Relaxed structures: P4/nmm AgLaOS(001) on Fm-3m NiO(100)

2 cells of AgLaOS(001) on 2 of NiO(100), with [1-10] along [01-1]; the film is strained by +2.5% and +2.3% in the plane and −2.8% along its normal. The learned potential PET-MAD placed the film on the substrate, for up to three pairs of terminations. DFT then relaxed up to 6 Å on each side of the interface, with the rest of the substrate held and the rest of the film rigid, and the same atoms of each slab alone.

The interface (8 Ag, 8 La, 36 Ni, 44 O and 8 S atoms), relaxed in r2SCAN+rVV10:
104
Lattice="0 5.8625 0 -5.8727 0 0 0 0 50.4" pbc="T T F"
O -4.407 1.442 7.303
O -1.47 1.442 7.303
Ni -2.939 2.907 7.317
Ni -0.003 2.907 7.317
O -4.407 4.373 7.302
O -1.471 4.373 7.302
Ni -2.939 5.839 7.314
Ni -0.003 5.839 7.314
Ni -4.407 1.441 9.413
Ni -1.471 1.441 9.413
O -2.939 2.906 9.435
O -0.003 2.906 9.435
Ni -4.407 4.372 9.413
Ni -1.471 4.372 9.413
O -2.938 5.838 9.431
O -0.002 5.838 9.431
O -4.405 1.441 11.534
O -1.469 1.441 11.534
Ni -2.937 2.906 11.517
Ni -0.001 2.906 11.517
O -4.406 4.372 11.535
O -1.469 4.372 11.535
Ni -2.938 5.838 11.516
Ni -0.001 5.838 11.516
Ni -4.404 1.44 13.626
Ni -1.468 1.44 13.626
O -2.936 2.906 13.626
O 0 2.906 13.626
Ni -4.404 4.371 13.626
Ni -1.468 4.371 13.626
O -2.936 5.837 13.626
O 0 5.837 13.626
O -4.404 1.445 15.7
O -1.468 1.445 15.7
Ni -2.936 2.911 15.7
Ni 0 2.911 15.7
O -4.404 4.376 15.7
O -1.468 4.376 15.7
Ni -2.936 5.842 15.7
Ni 0 5.842 15.7
Ni -4.404 1.45 17.775
Ni -1.468 1.45 17.775
O -2.936 2.916 17.775
O 0 2.916 17.775
Ni -4.404 4.382 17.775
Ni -1.468 4.382 17.775
O -2.936 5.847 17.775
O 0 5.847 17.775
O -1.467 1.45 19.86
O -4.404 1.452 19.862
Ni -2.935 2.916 19.864
Ni 0 2.916 19.869
O -4.404 4.381 19.86
O -1.468 4.383 19.862
Ni -5.872 5.847 19.864
Ni -2.936 5.847 19.87
Ni -1.466 1.454 21.943
O -2.935 2.916 21.95
Ni -4.403 4.385 21.943
O -5.871 5.847 21.95
Ni -4.403 1.453 21.966
O -5.871 2.917 21.96
Ni -1.467 4.384 21.966
O -2.934 5.849 21.96
O -4.402 1.461 24.002
O -1.465 1.461 23.987
Ni -2.933 2.929 24.012
O -4.402 4.392 23.987
O -1.466 4.392 24.001
Ni -5.87 5.86 24.012
Ni -5.871 2.926 24.071
Ni -2.934 5.858 24.071
Ag -1.473 1.447 26.353
Ag -4.41 4.379 26.353
S -0.006 2.914 27.567
S -2.942 5.845 27.567
La -2.948 2.91 29.184
La -0.012 5.841 29.184
O -4.417 1.444 30.385
O -1.48 1.445 30.356
O -4.416 4.376 30.356
O -1.48 4.376 30.385
La -0.012 2.911 31.557
La -2.948 5.842 31.557
S -2.948 2.904 33.065
S -0.011 5.835 33.065
Ag -4.418 1.443 34.752
Ag -1.479 1.445 34.751
Ag -4.415 4.376 34.751
Ag -1.482 4.375 34.752
S -0.01 2.907 36.44
S -2.946 5.838 36.44
La -2.95 2.909 37.955
La -0.013 5.84 37.955
O -1.483 1.441 39.135
O -4.42 4.372 39.135
O -4.42 1.442 39.163
O -1.484 4.373 39.163
La -0.012 2.913 40.3
La -2.948 5.844 40.3
S -2.961 2.897 41.953
S -0.024 5.828 41.953
Ag -4.421 1.424 43.06
Ag -1.484 4.356 43.06

The strained slab of P4/nmm AgLaOS(001) alone (8 Ag, 8 La, 8 O and 8 S atoms), relaxed in r2SCAN+rVV10:
32
Lattice="0 5.8625 0 -5.8727 0 0 0 0 30.24" pbc="T T F"
Ag -1.478 1.441 6.817
Ag -4.414 4.372 6.817
S -0.014 2.91 7.927
S -2.95 5.842 7.927
La -2.953 2.91 9.551
La -0.016 5.841 9.551
O -1.484 1.444 10.722
O -4.42 4.375 10.722
O -4.42 1.444 10.75
O -1.484 4.375 10.75
La -0.016 2.911 11.921
La -2.952 5.842 11.921
S -2.951 2.903 13.428
S -0.015 5.835 13.428
Ag -4.422 1.443 15.115
Ag -1.483 1.445 15.115
Ag -4.419 4.376 15.115
Ag -1.485 4.374 15.115
S -0.014 2.907 16.803
S -2.95 5.838 16.803
La -2.953 2.908 18.319
La -0.017 5.84 18.319
O -4.424 1.442 19.526
O -1.487 1.441 19.498
O -4.423 4.372 19.498
O -1.488 4.373 19.526
La -0.016 2.913 20.664
La -2.952 5.844 20.664
S -2.964 2.897 22.317
S -0.028 5.828 22.317
Ag -4.424 1.424 23.423
Ag -1.488 4.355 23.423
